Relaxed structures: I-42d AgAlS2(101) on P-421m BaTe3(001)

4 cells of AgAlS2(101) on 2 of BaTe3(001), with [10-1] along [110]; the film is strained by −1.2% and −4.1% in the plane and +2.8% along its normal. The learned potential PET-MAD placed the film on the substrate, for up to three pairs of terminations. DFT then relaxed up to 6 Å on each side of the interface, with the rest of the substrate held and the rest of the film rigid, and the same atoms of each slab alone.

The interface (32 Ag, 32 Al, 20 Ba, 64 S and 60 Te atoms), relaxed in r2SCAN+rVV10:
208
Lattice="7.9709 7.9709 0 -7.9709 7.9709 0 0 0 56" pbc="T T F"
Te -1.604 2.402 6.673
Te 1.576 5.581 6.674
Te -1.604 10.373 6.673
Te 1.576 13.551 6.674
Te -0.013 3.99 8.324
Te -0.013 11.961 8.324
Ba -0.004 0.017 8.759
Ba -3.996 4.002 8.759
Ba 3.975 4.002 8.759
Ba -0.004 7.987 8.759
Te -3.98 7.982 9.53
Te 3.991 7.982 9.53
Te -2.316 6.306 11.021
Te 5.655 6.306 11.021
Te -5.657 9.646 11.023
Te 2.314 9.646 11.023
Te -1.648 2.346 11.065
Te 1.638 5.632 11.064
Te -1.648 10.317 11.065
Te 1.638 13.603 11.064
Te 0 3.985 12.689
Te 0 11.956 12.689
Ba 0 0 13.226
Ba -3.985 3.985 13.226
Ba 3.985 3.985 13.226
Ba 0 7.971 13.226
Te -3.985 7.971 13.763
Te 3.985 7.971 13.763
Te -2.385 6.37 15.423
Te 5.586 6.37 15.423
Te -5.586 9.572 15.423
Te 2.385 9.572 15.423
Te -1.601 2.385 15.455
Te 1.601 5.586 15.455
Te -1.601 10.356 15.455
Te 1.601 13.557 15.455
Te 0 3.985 17.115
Te 0 11.956 17.115
Ba 0 0 17.652
Ba -3.985 3.985 17.652
Ba 3.985 3.985 17.652
Ba 0 7.971 17.652
Te -3.985 7.971 18.19
Te 3.985 7.971 18.19
Te -2.385 6.37 19.85
Te 5.586 6.37 19.85
Te -5.586 9.572 19.85
Te 2.385 9.572 19.85
Te -1.601 2.385 19.881
Te 1.601 5.586 19.881
Te -1.601 10.356 19.881
Te 1.601 13.557 19.881
Te 0 3.985 21.541
Te 0 11.956 21.541
Ba 0 0 22.079
Ba -3.985 3.985 22.079
Ba 3.985 3.985 22.079
Ba 0 7.971 22.079
Te -3.985 7.971 22.616
Te 3.985 7.971 22.616
Te 2.382 9.691 24.142
Te -2.288 6.355 24.174
Te 5.51 6.312 24.293
Te -5.664 9.488 24.264
Te -1.701 10.305 24.323
Te -1.638 2.329 24.381
Te 1.698 5.549 24.441
Te 1.559 13.614 24.503
Te 0.038 3.91 25.939
Te -0.151 11.966 25.922
Ba 0.234 8.079 26.455
Ba -3.792 4.248 26.64
Te -3.946 7.749 26.803
Ba 7.397 7.887 26.826
Ba -4.069 11.354 26.818
Te 3.821 8.126 26.866
Te 2.326 9.973 28.288
Te -1.974 6.624 28.468
Te -5.794 8.935 28.524
Te 4.758 6.133 28.633
Ag -2.686 8.832 30.019
S -1.081 1.49 30.083
S 0.876 7.226 30.142
S -2.963 11.244 30.146
S -5.144 5.375 30.154
Ag 6.76 6.998 30.359
Ag 1.227 4.965 30.611
Ag 3.314 11.045 30.6
Ag 3.336 6.989 30.871
Ag -2.751 5.118 31.022
Ag -6.851 8.741 31.108
Ag -0.799 10.934 31.254
S -0.202 13.362 31.935
S 1.866 3.171 32
S -2.161 7.389 32.05
S 3.878 9.208 32.047
Al 0.073 7.54 32.207
Al 6.093 9.616 32.165
Al -3.877 11.541 32.187
Al 2.045 13.575 32.204
S -1.569 3.768 32.857
S 4.372 5.695 32.892
S 0.47 9.653 32.902
S -5.593 7.688 32.998
Al 0.535 4.078 33.602
Al 2.551 10.081 33.624
Al -1.509 14.071 33.623
Al -3.492 8.12 33.659
S 6.697 8.308 33.931
S 0.743 6.275 33.958
S -3.231 10.311 33.97
S 2.705 12.281 33.951
Ag -2.871 4.52 34.906
Ag 3.106 6.517 34.928
Ag -0.845 10.499 34.908
Ag -6.933 8.517 34.979
S 1.065 3.026 35.517
S -2.92 7.012 35.517
S 3.058 9.005 35.517
S -0.927 12.99 35.517
Ag -0.451 6.981 36.098
Ag 5.527 8.973 36.098
Ag -4.436 10.966 36.098
Ag 1.542 12.959 36.098
S -2.222 3.353 37.051
S 3.757 5.345 37.051
S -6.207 7.338 37.051
S -0.229 9.331 37.051
Al -0.029 3.528 37.42
Al -4.014 7.513 37.42
Al 1.964 9.506 37.42
Al -2.022 13.491 37.42
S 0.335 5.629 38.081
S 6.313 7.622 38.081
S -3.651 9.615 38.081
S 2.328 11.607 38.081
Al -3.542 4.001 38.746
Al 2.436 5.994 38.746
Al -7.527 7.987 38.746
Al -1.549 9.979 38.746
S 0.623 2.21 39.113
S -3.362 6.195 39.113
S 2.616 8.188 39.113
S -1.37 12.173 39.113
Ag -1.011 6.421 40.065
Ag 4.967 8.414 40.065
Ag -4.996 10.406 40.065
Ag 0.982 12.399 40.065
S 2.944 4.905 40.648
S -1.041 8.891 40.648
S 4.937 10.883 40.648
S 0.951 14.869 40.648
Ag -0.565 2.881 41.229
Ag -4.55 6.867 41.229
Ag 1.428 8.86 41.229
Ag -2.557 12.845 41.229
S -0.343 5.231 42.181
S 5.635 7.224 42.181
S -4.328 9.217 42.181
S 1.65 11.209 42.181
Al 1.85 5.406 42.55
Al -2.135 9.392 42.55
Al 3.843 11.384 42.55
Al -0.143 15.37 42.55
S 0.221 1.53 43.211
S -3.765 5.515 43.211
S 2.214 7.508 43.211
S -1.772 11.493 43.211
Al -1.663 5.88 43.876
Al 4.315 7.873 43.876
Al -5.649 9.865 43.876
Al 0.33 11.858 43.876
S 2.502 4.088 44.243
S -1.484 8.074 44.243
S 4.495 10.067 44.243
S 0.509 14.052 44.243
Ag -1.117 2.364 45.233
Ag -5.102 6.35 45.233
Ag 0.876 8.342 45.233
Ag -3.109 12.328 45.233
S -1.145 4.839 45.79
S 4.833 6.832 45.79
S -5.13 8.825 45.79
S 0.848 10.817 45.79
Ag 1.321 4.592 46.386
Ag -2.664 8.577 46.386
Ag 3.314 10.57 46.386
Ag -0.672 14.555 46.386
S -0.394 1.03 47.244
S -4.379 5.016 47.244
S 1.599 7.008 47.244
S -2.386 10.994 47.244
Al -2.179 5.364 47.754
Al 3.799 7.357 47.754
Al -6.165 9.35 47.754
Al -0.186 11.343 47.754
Al -1.911 2.172 48.343
Al 4.067 4.165 48.343
Al -5.896 6.158 48.343
Al 0.082 8.15 48.343
S 2.014 3.458 48.522
S -1.971 7.444 48.522
S 4.007 9.436 48.522
S 0.022 13.422 48.522
S -1.454 4.018 49.343
S 4.525 6.01 49.343
S -5.439 8.003 49.343
S 0.539 9.996 49.343

The strained slab of I-42d AgAlS2(101) alone (32 Ag, 32 Al and 64 S atoms), relaxed in r2SCAN+rVV10:
128
Lattice="7.9709 7.9709 0 -7.9709 7.9709 0 0 0 33.6" pbc="T T F"
S -1.093 1.367 7.184
S -5.079 5.352 7.184
S 0.9 7.345 7.184
S -3.086 11.331 7.184
Ag 1.149 5.047 7.645
Ag -2.836 9.033 7.644
Ag 3.142 11.025 7.644
Ag -0.843 15.011 7.644
Ag -2.888 4.975 8.326
Ag 3.09 6.968 8.326
Ag -6.873 8.961 8.326
Ag -0.895 10.954 8.326
S 1.848 3.291 9.074
S -2.137 7.276 9.074
S 3.841 9.269 9.074
S -0.144 13.254 9.074
Al 0.109 7.574 9.242
Al 6.087 9.567 9.241
Al -3.877 11.56 9.242
Al 2.102 13.552 9.241
S -1.565 3.699 10.002
S 4.414 5.691 10.002
S -5.55 7.684 10.002
S 0.428 9.677 10.002
Al 0.528 4.107 10.706
Al -3.458 8.093 10.706
Al 2.52 10.085 10.706
Al -1.465 14.071 10.706
S 0.723 6.305 11.031
S 6.701 8.298 11.031
S -3.262 10.29 11.03
S 2.716 12.283 11.031
Ag -2.889 4.52 12.01
Ag 3.089 6.513 12.01
Ag -6.875 8.506 12.01
Ag -0.897 10.498 12.01
S 1.077 3.024 12.592
S -2.909 7.009 12.592
S 3.07 9.002 12.592
S -0.916 12.987 12.592
Ag -0.439 6.978 13.173
Ag 5.539 8.971 13.173
Ag -4.425 10.964 13.173
Ag 1.554 12.956 13.173
S -2.21 3.35 14.126
S 3.768 5.343 14.126
S -6.196 7.335 14.126
S -0.217 9.328 14.126
Al -0.017 3.525 14.495
Al -4.003 7.51 14.495
Al 1.975 9.503 14.495
Al -2.01 13.489 14.495
S 0.346 5.627 15.156
S 6.324 7.619 15.156
S -3.639 9.612 15.156
S 2.339 11.605 15.156
Al -3.53 3.999 15.821
Al 2.448 5.991 15.821
Al -7.516 7.984 15.821
Al -1.538 9.977 15.821
S 0.635 2.207 16.188
S -3.351 6.193 16.188
S 2.627 8.185 16.188
S -1.358 12.171 16.188
Ag -0.999 6.418 17.14
Ag 4.979 8.411 17.14
Ag -4.985 10.404 17.14
Ag 0.993 12.396 17.14
S 2.955 4.903 17.723
S -1.03 8.888 17.723
S 4.948 10.881 17.723
S 0.963 14.866 17.723
Ag -0.553 2.879 18.304
Ag -4.539 6.864 18.304
Ag 1.44 8.857 18.304
Ag -2.546 12.842 18.304
S -0.331 5.229 19.256
S 5.647 7.221 19.256
S -4.317 9.214 19.256
S 1.661 11.207 19.256
Al 1.861 5.404 19.625
Al -2.124 9.389 19.625
Al 3.854 11.382 19.625
Al -0.131 15.367 19.625
S 0.232 1.527 20.286
S -3.753 5.513 20.286
S 2.225 7.505 20.286
S -1.76 11.491 20.286
Al -1.652 5.877 20.951
Al 4.326 7.87 20.951
Al -5.637 9.863 20.951
Al 0.341 11.855 20.951
S 2.513 4.086 21.319
S -1.472 8.071 21.319
S 4.506 10.064 21.319
S 0.521 14.05 21.319
Ag -1.105 2.362 22.308
Ag -5.09 6.347 22.308
Ag 0.888 8.34 22.308
Ag -3.098 12.325 22.308
S -1.133 4.837 22.865
S 4.845 6.829 22.865
S -5.119 8.822 22.865
S 0.859 10.815 22.865
Ag 1.333 4.589 23.461
Ag -2.653 8.575 23.461
Ag 3.325 10.567 23.461
Ag -0.66 14.553 23.461
S -0.382 1.028 24.319
S -4.368 5.013 24.319
S 1.611 7.006 24.319
S -2.375 10.991 24.319
Al -2.168 5.362 24.829
Al 3.811 7.355 24.829
Al -6.153 9.347 24.829
Al -0.175 11.34 24.829
Al -1.899 2.17 25.419
Al 4.079 4.162 25.419
Al -5.885 6.155 25.419
Al 0.094 8.148 25.419
S 2.026 3.455 25.597
S -1.96 7.441 25.597
S 4.019 9.434 25.597
S 0.033 13.419 25.597
S -1.442 4.015 26.418
S 4.536 6.008 26.418
S -5.428 8 26.418
S 0.551 9.993 26.418

The interface (32 Ag, 32 Al, 20 Ba, 64 S and 60 Te atoms), relaxed in r2SCAN+rVV10:
208
Lattice="7.9709 7.9709 0 -7.9709 7.9709 0 0 0 56" pbc="T T F"
Te -1.604 2.402 6.657
Te 1.576 5.581 6.658
Te -1.604 10.373 6.657
Te 1.576 13.551 6.658
Te -0.013 3.99 8.308
Te -0.013 11.961 8.308
Ba -0.004 0.017 8.743
Ba -3.996 4.002 8.743
Ba 3.975 4.002 8.743
Ba -0.004 7.987 8.743
Te -3.98 7.982 9.514
Te 3.991 7.982 9.514
Te -1.648 2.346 11.049
Te 1.638 5.632 11.048
Te -2.316 6.306 11.005
Te 5.655 6.306 11.005
Te -5.657 9.646 11.007
Te 2.314 9.646 11.007
Te -1.648 10.317 11.049
Te 1.638 13.603 11.048
Te 0 3.985 12.673
Te 0 11.956 12.673
Ba 0 0 13.21
Ba -3.985 3.985 13.21
Ba 3.985 3.985 13.21
Ba 0 7.971 13.21
Te -3.985 7.971 13.747
Te 3.985 7.971 13.747
Te -1.601 2.385 15.439
Te 1.601 5.586 15.439
Te -2.385 6.37 15.407
Te 5.586 6.37 15.407
Te -5.586 9.572 15.407
Te 2.385 9.572 15.407
Te -1.601 10.356 15.439
Te 1.601 13.557 15.439
Te 0 3.985 17.099
Te 0 11.956 17.099
Ba 0 0 17.637
Ba -3.985 3.985 17.637
Ba 3.985 3.985 17.637
Ba 0 7.971 17.637
Te -3.985 7.971 18.174
Te 3.985 7.971 18.174
Te -2.385 6.37 19.834
Te 5.586 6.37 19.834
Te -5.586 9.572 19.834
Te 2.385 9.572 19.834
Te -1.601 2.385 19.866
Te 1.601 5.586 19.866
Te -1.601 10.356 19.866
Te 1.601 13.557 19.866
Te 0 3.985 21.526
Te 0 11.956 21.526
Ba 0 0 22.063
Ba -3.985 3.985 22.063
Ba 3.985 3.985 22.063
Ba 0 7.971 22.063
Te -3.985 7.971 22.6
Te 3.985 7.971 22.6
Te 2.253 9.643 24.041
Te -2.336 6.283 24.189
Te 1.725 5.556 24.282
Te -5.564 9.545 24.273
Te 1.53 13.741 24.252
Te 5.491 6.354 24.36
Te -1.644 2.299 24.474
Te -1.616 10.296 24.523
Te 0.274 3.803 25.832
Te -0.122 12.229 25.869
Ba 3.59 11.914 26.383
Ba 0.006 7.595 26.639
Ba -4.042 11.43 26.845
Te 3.345 8.279 26.904
Te -3.674 7.311 27.013
Ba 7.076 7.871 27.117
Te 1.65 9.996 28.228
Te -1.979 5.38 28.254
Te -5.763 8.799 28.276
Te 4.401 6.333 28.661
S -1.005 1.192 29.99
S 0.897 6.932 30.117
S -3.025 11.053 30.083
S 2.844 13.054 30.08
Al 1.117 1.376 30.659
Al -3.064 5.511 30.705
Al 3.003 7.278 30.74
S 1.51 3.542 30.916
S -0.51 13.57 30.896
S 3.539 9.419 31.032
S -2.561 7.645 31.079
Al -1.147 11.496 31.092
Al 3.545 3.783 31.746
Al -0.431 7.771 31.693
Al 5.614 9.789 31.69
Al 1.578 13.794 31.723
S -2.105 4.037 32.093
S 0.024 9.98 32.127
S 3.826 5.938 32.32
S -6.139 7.996 32.257
Ag 0.315 4.253 33.019
Ag 2.466 10.292 33.102
Ag -1.703 14.224 33.06
Ag -3.728 8.221 33.203
S 0.069 6.742 33.647
S 6.109 8.75 33.646
S -3.837 10.712 33.668
S 2.089 12.734 33.653
Ag -1.32 10.679 34.141
Ag -3.38 4.649 34.162
Ag 0.571 0.768 34.29
Ag 2.488 6.711 34.288
S 0.877 3.128 35.202
S 2.87 9.053 35.236
S -1.12 13.04 35.211
S -3.111 6.998 35.267
Al 3.072 3.302 35.578
Al -0.913 7.288 35.578
Al 5.065 9.28 35.578
Al 1.08 13.266 35.578
S -2.542 3.411 36.239
S 3.436 5.404 36.239
S -6.528 7.396 36.239
S -0.549 9.389 36.239
Al -0.441 3.776 36.904
Al 5.537 5.769 36.904
Al -4.426 7.761 36.904
Al 1.552 9.754 36.904
S -0.261 5.97 37.272
S 5.717 7.962 37.272
S -4.247 9.955 37.272
S 1.732 11.948 37.272
Ag 0.098 0.217 38.224
Ag -3.888 4.203 38.224
Ag 2.09 6.195 38.224
Ag -1.895 10.181 38.224
S 0.067 2.687 38.806
S -3.918 6.672 38.806
S 2.06 8.665 38.806
S -1.926 12.651 38.806
Ag 2.537 2.656 39.387
Ag -1.449 6.641 39.387
Ag 4.529 8.634 39.387
Ag 0.544 12.619 39.387
S 2.758 5.006 40.339
S -1.227 8.991 40.339
S 4.751 10.984 40.339
S 0.766 14.969 40.339
Al -1.027 3.188 40.709
Al 4.951 5.181 40.709
Al -5.013 7.174 40.709
Al 0.966 9.166 40.709
S -0.663 5.29 41.369
S 5.315 7.282 41.369
S -4.649 9.275 41.369
S 1.329 11.268 41.369
Al 1.438 5.654 42.034
Al 7.416 7.647 42.034
Al -2.547 9.64 42.034
Al 3.431 11.633 42.034
S -0.375 1.87 42.402
S -4.361 5.856 42.402
S 1.618 7.848 42.402
S -2.368 11.834 42.402
Ag 1.976 2.096 43.354
Ag -2.009 6.082 43.354
Ag 3.969 8.074 43.354
Ag -0.016 12.06 43.354
S 1.946 4.566 43.936
S -2.04 8.551 43.936
S 3.938 10.544 43.936
S -0.047 14.529 43.936
Ag -1.547 2.544 44.517
Ag 4.431 4.537 44.517
Ag -5.532 6.529 44.517
Ag 0.446 8.522 44.517
S -1.344 4.909 45.487
S 4.634 6.902 45.487
S -5.329 8.895 45.487
S 0.649 10.888 45.487
Al 0.855 5.103 45.822
Al 6.833 7.096 45.822
Al -3.13 9.089 45.822
Al 2.848 11.082 45.822
S -0.727 1.222 46.521
S -4.713 5.207 46.521
S 1.266 7.2 46.521
S -2.72 11.186 46.521
Al 1.377 1.533 47.286
Al -2.608 5.519 47.286
Al 3.37 7.511 47.286
Al -0.616 11.497 47.286
S 1.68 3.781 47.449
S -2.305 7.766 47.449
S 3.673 9.759 47.449
S -0.312 13.745 47.449
Ag -2.001 2.573 48.17
Ag 3.977 4.565 48.17
Ag -5.986 6.558 48.17
Ag -0.008 8.551 48.17
Ag -0.087 4.537 48.836
Ag 5.892 6.53 48.836
Ag -4.072 8.523 48.836
Ag 1.906 10.515 48.836
S -2.375 4.733 49.344
S 3.603 6.726 49.344
S -6.36 8.719 49.344
S -0.382 10.711 49.344

The strained slab of I-42d AgAlS2(101) alone (32 Ag, 32 Al and 64 S atoms), relaxed in r2SCAN+rVV10:
128
Lattice="7.9709 7.9709 0 -7.9709 7.9709 0 0 0 33.6" pbc="T T F"
S -1.034 1.06 7.177
S -5.019 5.046 7.177
S 0.959 7.038 7.177
S -3.027 11.023 7.176
S 1.51 3.587 8.004
S -2.475 7.573 8.004
S 3.503 9.565 8.004
S -0.483 13.55 8.004
Al 0.823 1.521 8.15
Al -3.162 5.506 8.15
Al 2.816 7.498 8.151
Al -1.17 11.484 8.15
Al 3.595 3.792 8.76
Al -0.39 7.778 8.76
Al 5.588 9.77 8.76
Al 1.602 13.756 8.759
S -2.007 4.001 9.25
S 3.971 5.993 9.25
S -5.993 7.987 9.25
S -0.014 9.979 9.251
Ag 0.426 4.281 10.174
Ag -3.56 8.266 10.174
Ag 2.419 10.259 10.174
Ag -1.567 14.244 10.173
S 0.122 6.758 10.729
S 6.1 8.75 10.729
S -3.864 10.743 10.73
S 2.114 12.736 10.729
Ag 0.615 0.691 11.246
Ag -3.37 4.676 11.245
Ag 2.608 6.669 11.246
Ag -1.378 10.655 11.246
S 0.882 3.052 12.303
S -3.103 7.037 12.303
S 2.875 9.03 12.303
S -1.111 13.015 12.303
Al 3.079 3.299 12.648
Al -0.906 7.284 12.648
Al 5.072 9.277 12.648
Al 1.086 13.263 12.648
S -2.535 3.408 13.309
S 3.443 5.401 13.309
S -6.521 7.393 13.309
S -0.543 9.386 13.309
Al -0.434 3.773 13.974
Al 5.544 5.765 13.974
Al -4.42 7.758 13.974
Al 1.559 9.751 13.974
S -0.254 5.967 14.341
S 5.724 7.959 14.341
S -4.24 9.952 14.341
S 1.738 11.945 14.341
Ag 0.104 0.214 15.293
Ag -3.881 4.2 15.293
Ag 2.097 6.192 15.293
Ag -1.888 10.178 15.293
S 0.074 2.684 15.876
S -3.912 6.669 15.876
S 2.067 8.662 15.876
S -1.919 12.648 15.876
Ag 2.543 2.653 16.456
Ag -1.442 6.638 16.456
Ag 4.536 8.631 16.456
Ag 0.551 12.616 16.456
S 2.765 5.003 17.409
S -1.22 8.988 17.409
S 4.758 10.981 17.409
S 0.772 14.966 17.409
Al -1.02 3.185 17.778
Al 4.958 5.178 17.778
Al -5.006 7.17 17.778
Al 0.972 9.163 17.778
S -0.657 5.287 18.439
S 5.322 7.279 18.439
S -4.642 9.272 18.439
S 1.336 11.265 18.439
Al 1.445 5.651 19.104
Al 7.423 7.644 19.104
Al -2.541 9.637 19.104
Al 3.437 11.63 19.104
S -0.368 1.867 19.471
S -4.354 5.853 19.471
S 1.624 7.845 19.471
S -2.361 11.831 19.471
Ag 1.983 2.093 20.423
Ag -2.002 6.078 20.423
Ag 3.976 8.071 20.423
Ag -0.01 12.056 20.423
S 1.953 4.563 21.006
S -2.033 8.548 21.006
S 3.945 10.541 21.006
S -0.04 14.526 21.006
Ag -1.54 2.541 21.586
Ag 4.438 4.533 21.586
Ag -5.525 6.526 21.586
Ag 0.453 8.519 21.586
S -1.337 4.906 22.557
S 4.641 6.899 22.557
S -5.322 8.892 22.557
S 0.656 10.884 22.557
Al 0.862 5.1 22.892
Al 6.84 7.093 22.892
Al -3.123 9.086 22.892
Al 2.855 11.078 22.892
S -0.72 1.219 23.59
S -4.706 5.204 23.59
S 1.273 7.197 23.59
S -2.713 11.182 23.59
Al 1.384 1.53 24.356
Al -2.602 5.515 24.356
Al 3.377 7.508 24.356
Al -0.609 11.494 24.356
S 1.687 3.778 24.519
S -2.298 7.763 24.519
S 3.68 9.756 24.519
S -0.305 13.742 24.519
Ag -1.994 2.57 25.239
Ag 3.984 4.562 25.239
Ag -5.979 6.555 25.239
Ag -0.001 8.548 25.239
Ag -0.08 4.534 25.906
Ag 5.898 6.527 25.906
Ag -4.065 8.519 25.906
Ag 1.913 10.512 25.906
S -2.368 4.73 26.414
S 3.61 6.723 26.414
S -6.354 8.716 26.414
S -0.376 10.708 26.414
